Relaxed point defects in C2B9N9 (Cm)

Each is one defect in a periodic cell, named by the atoms that it adds and removes. Nearby atoms may have rearranged, and its site needn't be the most stable one. Unless it was free, the lattice is the bulk crystal's, which may come from another functional.

N in place of one C atom (B81C17N82, charge -1), loosely relaxed in r2SCAN+rVV10:
180
Lattice="-7.5737 0 4.3074 4.9195 0 8.3872 2.4597 18.7349 4.1936" pbc="T T T"
N -0.293 2.465 1.498
B -3.871 0 2.219
C -0.416 1.21 2.152
B -0.451 3.713 2.209
B -0.453 6.224 2.201
C -0.705 1.204 3.527
N -4.173 0 3.626
N -4.125 2.502 3.636
N -0.744 3.745 3.617
N -0.745 6.235 3.613
N -0.743 8.732 3.612
C -0.852 0 4.253
B -4.312 1.246 4.333
B 2.397 1.244 4.261
B -0.882 2.486 4.303
B -4.256 3.744 4.343
B 2.437 3.744 4.267
B -0.895 4.984 4.32
B -4.237 6.248 4.348
B 2.452 6.248 4.272
B -0.894 7.481 4.316
B 2.452 8.752 4.275
B -0.891 9.983 4.313
B 2.449 11.254 4.278
B -0.891 12.487 4.311
B 2.448 13.749 4.284
B 2.464 16.243 4.273
N -7.527 0 4.351
C 2.21 18.733 5.599
C -1.146 0 5.655
N -4.609 1.251 5.743
N 2.109 1.251 5.672
N -1.178 2.457 5.728
N 2.151 3.751 5.681
N -1.188 4.968 5.731
N 2.16 6.251 5.684
N -1.186 7.476 5.728
N 2.16 8.752 5.687
N -1.184 9.98 5.726
N 2.157 11.254 5.69
N -1.183 12.481 5.723
N 2.157 13.761 5.694
N -1.198 14.983 5.719
N 2.172 16.269 5.692
N -4.546 3.752 5.756
N -4.529 6.253 5.76
N -4.529 8.753 5.763
C 2.046 17.522 6.348
B 1.958 0 6.379
C -1.309 1.216 6.399
B 1.984 2.493 6.382
B -1.337 3.71 6.445
B 2.007 4.996 6.387
B -1.338 6.22 6.433
B 2.011 7.499 6.39
B -1.335 8.728 6.43
B 2.009 10.003 6.392
B -1.332 11.233 6.428
B 2.008 12.51 6.394
B -1.338 13.738 6.425
B 2.012 15.022 6.404
B -1.371 16.241 6.418
B -4.755 0 6.451
B -4.721 2.494 6.455
B -4.685 4.997 6.462
B -4.678 7.5 6.466
B -4.681 10.005 6.467
B -4.683 12.512 6.468
C 1.756 17.53 7.722
N 1.674 0 7.791
C -1.595 1.212 7.77
N 1.689 2.501 7.793
N 1.715 5.001 7.799
N -1.633 6.235 7.845
N 1.719 7.502 7.802
N -1.627 8.732 7.842
N 1.717 10.002 7.804
N -1.624 11.232 7.841
N 1.715 12.499 7.807
N -1.629 13.733 7.837
N 1.718 14.989 7.813
N -1.663 16.233 7.83
N -5.036 0 7.861
N -5.007 2.501 7.867
N -1.634 3.742 7.854
N -4.976 5.002 7.875
N -4.971 7.503 7.878
N -4.973 10.004 7.88
N -4.977 12.501 7.88
N -4.972 14.989 7.886
C -1.742 -0.001 8.497
B 1.512 1.245 8.494
B -1.772 2.483 8.546
B 4.919 2.49 8.466
B 1.553 3.744 8.5
B 4.903 4.984 8.476
B 1.568 6.247 8.504
B -1.781 7.481 8.547
B 4.908 7.48 8.471
B 1.568 8.751 8.506
B -1.775 9.983 8.544
B 4.913 9.982 8.469
B 1.566 11.253 8.509
B -1.775 12.487 8.542
B 4.913 12.486 8.466
B 1.566 13.75 8.514
B -1.793 14.99 8.537
B 4.9 14.991 8.462
B 1.581 16.249 8.499
B -1.85 17.489 8.527
B 4.858 17.49 8.455
B -1.785 4.985 8.551
C -2.029 0 9.884
N 1.21 1.251 9.902
N 1.259 3.751 9.912
N 4.614 4.974 9.887
N 1.275 6.253 9.916
N 4.617 7.48 9.883
N 1.276 8.755 9.919
N 4.62 9.982 9.881
N 1.273 11.258 9.922
N 4.622 12.483 9.879
N 1.273 13.766 9.925
N -2.085 14.983 9.95
N 4.614 14.984 9.876
N 1.285 16.278 9.923
N -2.149 17.484 9.937
N 4.57 17.484 9.867
N -2.071 2.451 9.974
N -2.079 4.969 9.962
N -2.074 7.478 9.959
N -2.068 9.981 9.957
N -2.067 12.482 9.955
B 1.086 2.493 10.611
B 1.119 4.997 10.617
B 1.126 7.501 10.621
B 4.469 8.731 10.586
B 1.125 10.006 10.623
B 4.471 11.235 10.584
B 1.122 12.514 10.627
B 4.47 13.739 10.581
B 1.126 15.025 10.639
B -2.259 16.241 10.649
B 4.447 16.242 10.576
C 1.154 17.52 10.594
C -2.197 1.208 10.652
B -2.226 3.709 10.672
B -2.227 6.221 10.661
B -2.221 8.73 10.661
B -2.217 11.234 10.66
B -2.223 13.738 10.656
C -2.476 1.211 12.014
N 0.828 5.002 12.03
N 0.834 7.502 12.033
N 0.832 10.003 12.036
N 4.179 11.233 11.996
N 0.829 12.501 12.039
N 4.177 13.733 11.994
N 0.83 14.992 12.048
N 4.151 16.233 11.988
C 0.869 17.522 11.965
N -2.52 3.743 12.078
N -2.519 6.233 12.074
N -2.513 8.731 12.074
N -2.51 11.231 12.072
N -2.514 13.733 12.069
N -2.545 16.234 12.062
B 0.684 8.751 12.737
B 0.68 11.253 12.74
B 0.679 13.751 12.746
B 4.015 14.991 12.694
B 0.691 16.251 12.742
B 3.973 17.489 12.688
N 3.672 17.483 14.096
N 0.388 11.256 14.152
N 0.386 13.765 14.157
N 0.395 16.284 14.171
C 0.264 17.527 14.847
B 0.24 15.025 14.867
C -0.012 17.523 16.21

N in place of one C atom (B162C35N163, charge +1), relaxed in r2SCAN+rVV10:
360
Lattice="-8.4585 0 8.5389 -11.6085 0 -8.3113 1.575 -18.7349 8.4251" pbc="T T T"
C -12.061 -1.215 -6.176
B -8.77 -0.001 -6.159
C -12.346 -1.191 -4.79
N -12.373 -3.73 -4.7
N -9.045 -2.502 -4.745
N -9.073 0 -4.749
B -9.16 -6.255 -4.036
B -12.519 -4.986 -3.996
B -9.174 -3.752 -4.038
B -12.515 -2.487 -4.01
B -9.206 -1.25 -4.041
C -6.086 0 -2.752
N -6.109 -2.452 -2.67
N -9.453 -8.759 -2.624
N -12.801 -7.474 -2.587
N -9.452 -6.255 -2.624
N -12.808 -4.964 -2.587
N -9.465 -3.753 -2.626
N -12.804 -2.447 -2.596
N -16.196 -1.252 -2.557
N -9.505 -1.251 -2.632
B -6.26 -6.224 -1.957
B -6.264 -3.718 -1.951
C -12.932 -1.216 -1.953
C -6.24 -1.215 -2.02
B -2.977 -0.002 -2.007
B -9.613 -12.513 -1.92
B -9.605 -10.009 -1.92
B -12.95 -8.728 -1.883
B -9.601 -7.507 -1.92
B -12.954 -6.225 -1.882
B -9.604 -5.004 -1.92
B -12.959 -3.72 -1.874
B -16.326 -2.5 -1.85
B -9.628 -2.501 -1.922
B -16.35 -0.001 -1.852
B -9.653 -0.002 -1.924
N -3.241 -2.503 -0.591
C -13.218 -1.211 -0.57
C -6.526 -1.212 -0.636
N -3.266 -0.001 -0.595
N -9.916 -15 -0.499
N -9.907 -12.508 -0.507
N -13.242 -11.232 -0.472
N -9.898 -10.009 -0.508
N -13.241 -8.731 -0.471
N -6.549 -8.731 -0.545
N -9.894 -7.507 -0.508
N -13.244 -6.233 -0.472
N -6.553 -6.233 -0.545
N -9.897 -5.004 -0.509
N -13.249 -3.742 -0.472
N -6.556 -3.743 -0.545
N -9.924 -2.503 -0.513
N -9.948 -0.001 -0.516
N -16.59 -5.003 -0.435
N -16.619 -2.502 -0.438
N -16.642 0 -0.441
B -3.359 -6.255 0.116
B -3.377 -3.753 0.113
B -6.698 -2.493 0.142
B -3.414 -1.25 0.108
C -13.363 -0.001 0.126
C -6.67 0 0.056
B -10.058 -16.248 0.18
B -10.062 -13.749 0.195
B -13.396 -12.482 0.231
B -6.704 -12.482 0.158
B -10.052 -11.256 0.196
B -13.391 -9.982 0.233
B -6.7 -9.981 0.159
B -10.045 -8.757 0.196
B -13.392 -7.484 0.233
B -6.701 -7.482 0.159
B -10.043 -6.255 0.196
B -13.397 -4.991 0.234
B -6.705 -4.989 0.16
B -10.057 -3.752 0.194
B -13.39 -2.494 0.213
B -10.091 -1.25 0.19
B -16.736 -6.254 0.27
B -16.752 -3.751 0.268
B -16.787 -1.249 0.263
C -10.331 -18.728 1.533
N -3.648 -8.758 1.529
N -3.65 -6.255 1.529
N -3.663 -3.753 1.527
N -0.325 -2.436 1.495
N -3.7 -1.252 1.523
C -6.967 0 1.485
N -10.36 -16.301 1.623
N -7.012 -14.984 1.567
N -10.355 -13.779 1.609
N -13.685 -12.482 1.644
N -6.997 -12.482 1.57
N -10.343 -11.267 1.608
N -13.682 -9.98 1.645
N -6.992 -9.979 1.571
N -10.337 -8.761 1.607
N -13.683 -7.476 1.645
N -6.993 -7.475 1.571
N -10.336 -6.257 1.607
N -13.688 -4.967 1.643
N -6.997 -4.966 1.571
N -10.349 -3.754 1.605
N -13.684 -2.451 1.633
N -6.992 -2.451 1.565
N -10.39 -1.252 1.599
C -13.66 0 1.552
N -17.028 -6.254 1.682
N -17.044 -3.752 1.68
N -17.084 -1.251 1.675
B -3.803 -12.513 2.231
B -3.798 -10.008 2.233
B -3.799 -7.506 2.233
B -0.466 -6.221 2.199
B -3.806 -5.004 2.232
B -0.477 -3.716 2.208
B -3.834 -2.501 2.228
C -7.123 -1.215 2.215
B -3.854 -0.002 2.227
C -10.486 -17.519 2.259
B -7.173 -16.236 2.269
B -10.507 -15.016 2.317
B -13.84 -13.732 2.347
B -7.15 -13.732 2.273
B -10.498 -12.515 2.311
B -13.834 -11.23 2.349
B -7.143 -11.229 2.275
B -10.489 -10.011 2.311
B -13.832 -8.729 2.349
B -7.142 -8.727 2.275
B -10.486 -7.508 2.311
B -13.835 -6.225 2.349
B -7.146 -6.223 2.276
B -10.491 -5.004 2.31
B -7.149 -3.716 2.282
B -10.518 -2.5 2.306
C -13.815 -1.216 2.284
B -10.543 -0.001 2.304
B -17.176 -7.505 2.387
B -17.182 -5.003 2.386
B -13.839 -3.719 2.354
B -17.207 -2.5 2.383
N -10.771 -17.518 3.632
N -4.101 -14.992 3.643
N -4.096 -12.503 3.642
N -4.091 -10.005 3.644
N -0.749 -8.728 3.609
N -4.091 -7.505 3.645
N -0.757 -6.227 3.609
N -4.096 -5.004 3.644
N -4.121 -2.502 3.641
C -7.412 -1.211 3.599
N -4.135 -0.001 3.641
N -7.476 -16.234 3.68
N -10.794 -15.02 3.72
N -7.444 -13.732 3.685
N -10.787 -12.517 3.722
N -7.435 -11.231 3.687
N -10.78 -10.012 3.722
N -7.435 -8.729 3.687
N -10.778 -7.508 3.722
N -7.439 -6.231 3.688
N -10.784 -5.005 3.721
N -7.444 -3.741 3.689
N -10.813 -2.503 3.717
C -14.103 -1.213 3.667
N -10.839 -0.001 3.713
N -14.142 -16.235 3.759
N -14.128 -13.733 3.76
N -14.124 -11.232 3.761
N -17.47 -10.006 3.8
N -14.123 -8.731 3.761
N -17.468 -7.505 3.799
N -14.127 -6.233 3.76
N -17.474 -5.003 3.798
N -14.132 -3.743 3.759
C -10.912 -18.725 4.321
B -4.242 -16.241 4.331
B -4.249 -13.746 4.349
B -0.901 -12.482 4.312
B -4.243 -11.253 4.348
B -0.899 -9.98 4.313
B -4.241 -8.755 4.349
B -0.902 -7.481 4.313
B -4.243 -6.255 4.349
B -4.259 -3.753 4.347
B -4.293 -1.251 4.343
C -7.558 0.001 4.289
B -7.628 -17.487 4.385
B -10.936 -16.259 4.4
B -7.601 -14.983 4.389
B -10.94 -13.757 4.427
B -7.586 -12.48 4.391
B -10.932 -11.259 4.426
B -7.584 -9.979 4.391
B -10.929 -8.758 4.426
B -7.587 -7.481 4.392
B -10.93 -6.256 4.425
B -7.594 -4.987 4.392
B -10.947 -3.752 4.422
B -14.273 -2.494 4.447
B -7.587 -2.491 4.375
B -10.985 -1.25 4.417
C -14.248 -0.001 4.359
B -14.326 -17.488 4.458
B -14.289 -14.984 4.463
B -14.277 -12.482 4.465
B -17.623 -11.254 4.504
B -14.273 -9.981 4.466
B -17.619 -8.755 4.503
B -14.275 -7.483 4.466
B -14.279 -4.99 4.465
C -11.202 -18.725 5.74
N -1.208 -14.984 5.721
N -1.194 -12.482 5.723
N -1.191 -9.979 5.724
N -7.938 -17.484 5.792
N -11.223 -16.299 5.81
N -4.537 -16.283 5.753
N -7.893 -14.983 5.8
N -11.228 -13.777 5.832
N -4.542 -13.768 5.759
N -7.878 -12.48 5.802
N -11.222 -11.266 5.836
N -4.536 -11.26 5.76
N -7.877 -9.977 5.803
N -11.22 -8.76 5.837
N -4.533 -8.757 5.761
N -7.881 -7.472 5.803
N -11.223 -6.256 5.837
N -4.534 -6.254 5.761
N -7.889 -4.962 5.804
N -11.239 -3.754 5.835
N -4.548 -3.752 5.76
N -7.886 -2.446 5.8
N -11.282 -1.252 5.828
N -14.622 -17.485 5.868
N -14.58 -14.984 5.875
N -17.925 -13.773 5.918
N -14.568 -12.482 5.877
N -17.917 -11.263 5.916
N -14.565 -9.98 5.878
N -14.566 -7.476 5.877
N -14.571 -4.967 5.876
C -4.666 -17.52 6.405
B -1.377 -16.238 6.421
B -1.35 -13.733 6.425
B -1.342 -11.231 6.427
C -8.017 -1.211 6.449
C -11.358 -17.521 6.481
B -8.057 -16.235 6.503
B -11.379 -15.021 6.539
B -4.692 -15.018 6.471
B -8.031 -13.731 6.506
B -11.375 -12.513 6.54
B -4.689 -12.511 6.465
B -8.026 -11.228 6.507
B -11.371 -10.01 6.541
B -4.684 -10.008 6.465
B -8.028 -8.725 6.507
B -11.372 -7.507 6.54
B -4.683 -7.506 6.465
B -8.036 -6.221 6.507
B -11.38 -5.004 6.539
B -4.69 -5.004 6.465
B -8.043 -3.713 6.513
B -11.409 -2.5 6.534
B -14.751 -16.237 6.576
B -18.078 -15.021 6.628
B -14.724 -13.733 6.58
B -14.717 -11.23 6.581
B -14.716 -8.728 6.582
C -4.952 -17.522 7.789
N -1.665 -16.235 7.835
N -1.641 -13.733 7.838
C -8.31 -1.205 7.835
C -18.342 -17.521 7.946
C -11.644 -17.522 7.857
N -8.351 -16.233 7.913
N -11.67 -14.997 7.942
N -4.984 -14.991 7.878
N -8.325 -13.732 7.917
N -11.667 -12.506 7.949
N -4.981 -12.502 7.877
N -8.319 -11.229 7.918
N -4.976 -10.005 7.878
N -8.322 -8.727 7.918
N -4.976 -7.504 7.877
N -8.331 -6.227 7.919
N -8.341 -3.735 7.922
N -15.044 -16.234 7.987
N -15.018 -13.733 7.992
N -15.009 -11.232 7.993
N -11.663 -10.008 7.952
N -11.664 -7.506 7.952
N -11.672 -5.004 7.951
B -1.836 -17.489 8.533
B -1.802 -14.985 8.539
B -8.518 -17.488 8.615
B -11.815 -16.241 8.637
B -5.125 -16.241 8.566
B -8.484 -14.984 8.62
B -5.134 -13.745 8.582
B -8.47 -12.48 8.622
B -5.128 -11.253 8.582
B -8.47 -9.979 8.622
B -5.125 -8.754 8.582
B -8.476 -7.479 8.622
B -8.488 -4.985 8.623
B -8.484 -2.487 8.602
B -15.212 -17.488 8.688
B -15.178 -14.984 8.693
B -11.82 -13.748 8.653
B -11.815 -11.254 8.656
B -11.814 -8.756 8.656
N -8.817 -17.485 10.024
N -2.114 -17.485 9.95
N -5.418 -16.283 9.989
N -8.777 -14.983 10.031
N -2.086 -14.984 9.954
N -5.426 -13.769 9.994
N -8.764 -12.48 10.033
N -5.42 -11.26 9.995
N -8.763 -9.977 10.033
N -5.418 -8.757 9.994
N -8.769 -7.47 10.034
N -8.781 -4.958 10.035
N -15.509 -17.484 10.1
N -12.11 -16.283 10.056
N -12.113 -13.771 10.062
N -12.108 -11.262 10.066
C -5.548 -17.519 10.639
C -12.241 -17.519 10.709
B -8.945 -16.237 10.732
B -2.253 -16.237 10.655
B -5.577 -15.017 10.705
B -8.919 -13.732 10.735
B -5.574 -12.511 10.699
B -8.913 -11.229 10.737
B -5.569 -10.008 10.699
B -8.915 -8.726 10.737
B -12.265 -15.018 10.777
C -5.838 -17.522 12.023
C -12.529 -17.522 12.091
N -9.241 -16.234 12.142
N -5.871 -14.993 12.112
N -9.214 -13.732 12.147
N -5.867 -12.504 12.112
N -9.207 -11.23 12.148
B -9.412 -17.488 12.842
B -6.013 -16.241 12.798
B -9.376 -14.985 12.847
B -6.022 -13.747 12.816
C -6.284 -18.733 14.143
N -6.312 -16.285 14.223
N -9.708 -17.485 14.253
C -6.442 -17.518 14.871
C -6.879 -18.727 16.949

C in place of one B atom (B161C37N162, charge +1), relaxed in r2SCAN+rVV10:
360
Lattice="-8.4585 0 8.5389 -11.6085 0 -8.3113 1.575 -18.7349 8.4251" pbc="T T T"
C -11.894 -0.005 -6.907
C -12.051 -1.225 -6.174
B -8.761 -0.003 -6.156
C -12.337 -1.211 -4.797
N -12.365 -3.743 -4.702
N -9.04 -2.505 -4.745
N -9.059 -0.002 -4.749
B -9.16 -6.258 -4.035
B -12.513 -4.992 -3.996
B -9.173 -3.755 -4.038
B -12.508 -2.497 -4.015
B -9.204 -1.251 -4.043
C -6.082 0.001 -2.751
N -6.108 -2.45 -2.67
N -9.454 -8.766 -2.622
N -12.798 -7.478 -2.585
N -9.453 -6.261 -2.623
N -12.804 -4.968 -2.587
N -9.465 -3.757 -2.626
N -12.801 -2.452 -2.598
N -16.193 -1.252 -2.557
N -9.504 -1.254 -2.634
B -6.262 -6.221 -1.955
B -6.265 -3.715 -1.95
C -12.93 -1.213 -1.953
C -6.239 -1.214 -2.02
B -2.971 -0.003 -2.007
B -9.615 -12.523 -1.917
B -9.606 -10.016 -1.919
B -12.946 -8.73 -1.881
B -9.602 -7.512 -1.919
B -12.951 -6.226 -1.881
B -9.606 -5.008 -1.921
B -12.955 -3.719 -1.877
B -9.631 -2.502 -1.926
B -16.339 -0.002 -1.851
B -9.653 -0.003 -1.928
B -16.318 -2.5 -1.849
N -3.235 -2.502 -0.591
C -13.217 -1.21 -0.57
C -6.528 -1.21 -0.636
N -3.258 -0.001 -0.595
N -9.916 -15.064 -0.479
N -9.906 -12.536 -0.506
N -13.234 -11.234 -0.469
N -9.897 -10.022 -0.508
N -13.237 -8.734 -0.469
N -6.55 -8.728 -0.543
N -9.894 -7.515 -0.508
N -13.242 -6.235 -0.47
N -6.555 -6.229 -0.543
N -9.899 -5.01 -0.509
N -13.247 -3.744 -0.473
N -6.559 -3.738 -0.543
N -9.925 -2.506 -0.515
N -9.947 -0.003 -0.519
N -16.587 -5.005 -0.432
N -16.614 -2.503 -0.437
N -16.636 -0.001 -0.441
C -10.029 -18.723 0.112
B -3.354 -6.253 0.118
B -3.371 -3.751 0.115
B -6.702 -2.489 0.144
B -3.409 -1.25 0.109
C -10.046 -16.272 0.168
B -10.06 -13.766 0.207
B -13.387 -12.484 0.233
B -6.698 -12.48 0.159
B -10.05 -11.268 0.195
B -13.386 -9.983 0.235
B -6.698 -9.978 0.161
B -10.045 -8.764 0.195
B -13.39 -7.485 0.235
B -6.702 -7.478 0.161
B -10.045 -6.26 0.195
B -13.395 -4.99 0.234
B -6.708 -4.984 0.161
B -10.059 -3.755 0.191
B -13.388 -2.493 0.211
B -10.094 -1.251 0.185
B -16.733 -6.256 0.273
B -16.746 -3.754 0.27
B -16.776 -1.251 0.265
N -10.326 -16.29 1.526
N -3.644 -8.756 1.53
N -3.646 -6.253 1.531
N -3.659 -3.752 1.528
N -0.312 -2.452 1.487
N -3.699 -1.251 1.521
N -7.009 -14.983 1.566
N -10.346 -13.774 1.601
N -13.675 -12.484 1.646
N -6.993 -12.48 1.57
N -10.339 -11.267 1.605
N -13.677 -9.981 1.647
N -6.991 -9.976 1.573
N -10.336 -8.762 1.606
N -13.681 -7.477 1.647
N -6.995 -7.47 1.574
N -10.336 -6.259 1.606
N -13.686 -4.968 1.644
N -7.002 -4.959 1.574
N -10.349 -3.756 1.603
N -13.682 -2.451 1.633
N -6.999 -2.443 1.569
N -10.39 -1.254 1.596
C -13.657 0.001 1.551
N -17.026 -6.258 1.685
N -17.038 -3.755 1.682
N -17.075 -1.253 1.675
C -10.467 -17.528 2.225
B -3.797 -12.51 2.231
B -3.794 -10.007 2.233
B -3.794 -7.504 2.235
B -0.459 -6.226 2.199
B -3.801 -5.002 2.234
B -0.466 -3.723 2.205
B -3.828 -2.499 2.229
C -7.13 -1.207 2.218
B -3.854 -0.002 2.227
B -7.164 -16.238 2.271
B -10.493 -15.01 2.296
B -13.834 -13.734 2.349
B -7.143 -13.731 2.275
B -10.493 -12.507 2.312
B -7.139 -11.227 2.276
B -10.487 -10.009 2.31
B -7.142 -8.723 2.277
B -10.485 -7.508 2.311
B -7.149 -6.218 2.277
B -10.491 -5.005 2.308
B -7.155 -3.71 2.284
B -10.518 -2.501 2.303
C -13.812 -1.215 2.283
B -10.542 -0.003 2.3
B -13.827 -11.232 2.351
B -13.829 -8.729 2.352
B -17.175 -7.51 2.389
B -13.834 -6.225 2.35
B -17.179 -5.006 2.388
B -13.837 -3.717 2.353
B -17.202 -2.502 2.384
C -10.755 -17.513 3.607
N -4.094 -14.991 3.642
N -4.09 -12.501 3.643
N -4.086 -10.004 3.645
N -0.745 -8.732 3.611
N -4.087 -7.504 3.647
N -0.751 -6.234 3.61
N -4.093 -5.003 3.646
N -4.119 -2.502 3.642
C -7.422 -1.2 3.604
N -4.143 -0.001 3.638
N -7.463 -16.234 3.679
N -10.782 -15 3.694
N -7.438 -13.731 3.685
N -10.782 -12.505 3.716
N -7.433 -11.229 3.687
N -10.777 -10.008 3.72
N -7.435 -8.726 3.689
N -10.777 -7.507 3.722
N -7.442 -6.226 3.689
N -10.782 -5.005 3.721
N -7.451 -3.731 3.692
N -10.809 -2.504 3.716
C -14.099 -1.212 3.667
N -10.834 -0.002 3.711
N -14.154 -16.235 3.755
N -14.126 -13.733 3.761
N -14.12 -11.232 3.763
N -17.471 -10.013 3.803
N -14.121 -8.732 3.763
N -17.468 -7.51 3.801
N -14.126 -6.233 3.762
N -17.473 -5.007 3.799
N -14.13 -3.743 3.76
C -10.902 -18.727 4.309
B -4.236 -16.241 4.33
B -4.243 -13.745 4.347
B -0.896 -12.484 4.311
B -4.238 -11.252 4.349
B -0.895 -9.983 4.314
B -0.898 -7.485 4.315
B -4.254 -3.751 4.348
B -4.289 -1.249 4.343
B -7.627 -17.489 4.382
B -10.927 -16.241 4.396
B -7.595 -14.985 4.387
B -10.933 -13.75 4.414
B -7.582 -12.48 4.391
B -10.929 -11.252 4.426
B -7.582 -9.978 4.392
B -10.926 -8.755 4.426
B -4.237 -8.754 4.351
B -7.588 -7.477 4.393
B -10.929 -6.254 4.425
B -4.239 -6.254 4.351
B -7.597 -4.981 4.393
B -10.945 -3.752 4.422
B -14.272 -2.493 4.446
B -7.595 -2.482 4.376
B -10.982 -1.25 4.415
C -14.243 0.001 4.359
B -14.323 -17.489 4.456
B -14.288 -14.986 4.461
B -14.272 -12.482 4.466
B -17.625 -11.26 4.507
B -14.271 -9.981 4.468
B -17.619 -8.76 4.505
B -14.274 -7.482 4.468
B -14.279 -4.988 4.466
C -11.199 -18.731 5.738
N -1.193 -14.985 5.722
N -1.185 -12.483 5.725
N -1.186 -9.981 5.726
N -7.928 -17.486 5.791
N -11.222 -16.282 5.814
N -4.531 -16.282 5.752
N -7.889 -14.983 5.798
N -11.224 -13.772 5.823
N -4.535 -13.768 5.759
N -7.876 -12.48 5.802
N -11.22 -11.261 5.834
N -4.53 -11.26 5.762
N -7.875 -9.976 5.804
N -11.218 -8.757 5.837
N -4.529 -8.758 5.764
N -7.88 -7.469 5.804
N -11.22 -6.255 5.837
N -4.531 -6.256 5.763
N -7.89 -4.956 5.804
N -11.233 -3.753 5.835
N -4.545 -3.753 5.761
N -7.893 -2.432 5.804
N -11.273 -1.253 5.828
N -14.618 -17.485 5.868
N -14.58 -14.984 5.874
N -17.93 -13.788 5.931
N -14.566 -12.481 5.878
N -17.918 -11.275 5.921
N -14.564 -9.978 5.879
N -14.567 -7.474 5.88
N -14.572 -4.965 5.878
C -4.662 -17.519 6.404
B -1.371 -16.24 6.42
B -1.343 -13.734 6.426
B -1.337 -11.232 6.429
C -11.354 -17.518 6.471
B -8.054 -16.238 6.499
B -11.377 -15.018 6.539
B -4.688 -15.017 6.469
B -8.029 -13.733 6.504
B -11.372 -12.513 6.534
B -4.684 -12.511 6.465
B -8.024 -11.228 6.507
B -11.368 -10.007 6.541
B -4.68 -10.008 6.468
B -8.027 -8.724 6.508
B -11.369 -7.505 6.542
B -4.68 -7.507 6.468
B -8.035 -6.218 6.508
B -11.376 -5.003 6.54
B -4.686 -5.004 6.467
B -8.045 -3.71 6.516
B -11.404 -2.5 6.535
C -8.024 -1.203 6.45
B -14.743 -16.238 6.575
B -18.078 -15.038 6.622
B -14.719 -13.733 6.58
B -14.713 -11.229 6.583
B -14.715 -8.726 6.584
C -4.951 -17.521 7.788
N -1.657 -16.236 7.834
N -1.628 -13.735 7.84
C -8.31 -1.19 7.836
C -11.641 -17.52 7.854
N -8.349 -16.235 7.91
N -11.669 -14.991 7.944
N -4.981 -14.991 7.877
N -8.323 -13.733 7.915
N -11.664 -12.503 7.945
N -4.977 -12.503 7.878
N -8.317 -11.23 7.918
N -4.973 -10.008 7.881
N -8.319 -8.728 7.919
N -4.973 -7.507 7.88
N -8.327 -6.227 7.919
N -8.335 -3.732 7.92
C -18.347 -17.48 7.975
N -15.044 -16.234 7.986
N -15.016 -13.732 7.992
N -15.008 -11.23 7.995
N -11.66 -10.004 7.952
N -11.66 -7.504 7.953
N -11.666 -5.003 7.953
C -11.785 -18.733 8.548
C -5.097 -18.732 8.479
B -1.837 -17.49 8.534
B -1.797 -14.987 8.54
B -8.518 -17.49 8.61
B -11.811 -16.24 8.634
B -5.125 -16.24 8.562
B -8.483 -14.986 8.616
B -5.131 -13.746 8.581
B -8.468 -12.482 8.62
B -5.126 -11.255 8.585
B -8.467 -9.98 8.622
B -5.123 -8.757 8.585
B -8.472 -7.48 8.623
B -8.481 -4.985 8.623
B -8.479 -2.486 8.607
B -15.199 -17.489 8.69
B -15.169 -14.985 8.694
B -11.816 -13.746 8.652
B -11.811 -11.253 8.654
B -11.81 -8.753 8.657
C -5.397 -18.73 9.909
N -2.126 -17.485 9.946
N -8.814 -17.486 10.021
N -5.422 -16.281 9.986
N -8.773 -14.985 10.029
N -2.079 -14.985 9.954
N -5.425 -13.77 9.994
N -8.76 -12.482 10.032
N -5.419 -11.266 9.999
N -8.76 -9.979 10.034
N -5.416 -8.762 9.998
N -8.764 -7.475 10.034
N -8.772 -4.967 10.033
N -15.501 -17.485 10.099
N -12.106 -16.282 10.056
N -12.109 -13.768 10.063
N -12.104 -11.26 10.066
C -5.553 -17.516 10.636
C -12.236 -17.52 10.708
B -8.942 -16.239 10.728
B -2.255 -16.239 10.654
B -5.579 -15.017 10.702
B -8.915 -13.735 10.733
B -5.575 -12.516 10.702
B -8.91 -11.231 10.736
B -5.568 -10.012 10.701
B -8.912 -8.729 10.738
B -12.259 -15.017 10.775
C -5.844 -17.516 12.022
C -12.523 -17.522 12.092
N -9.232 -16.236 12.141
N -5.875 -14.993 12.112
N -9.206 -13.734 12.147
N -5.87 -12.512 12.118
N -9.201 -11.233 12.149
C -5.992 -18.722 12.72
B -9.406 -17.49 12.839
B -6.016 -16.24 12.788
B -9.368 -14.987 12.846
B -6.026 -13.754 12.821
C -6.293 -18.714 14.155
N -6.316 -16.283 14.221
N -9.695 -17.486 14.253
C -6.447 -17.497 14.877
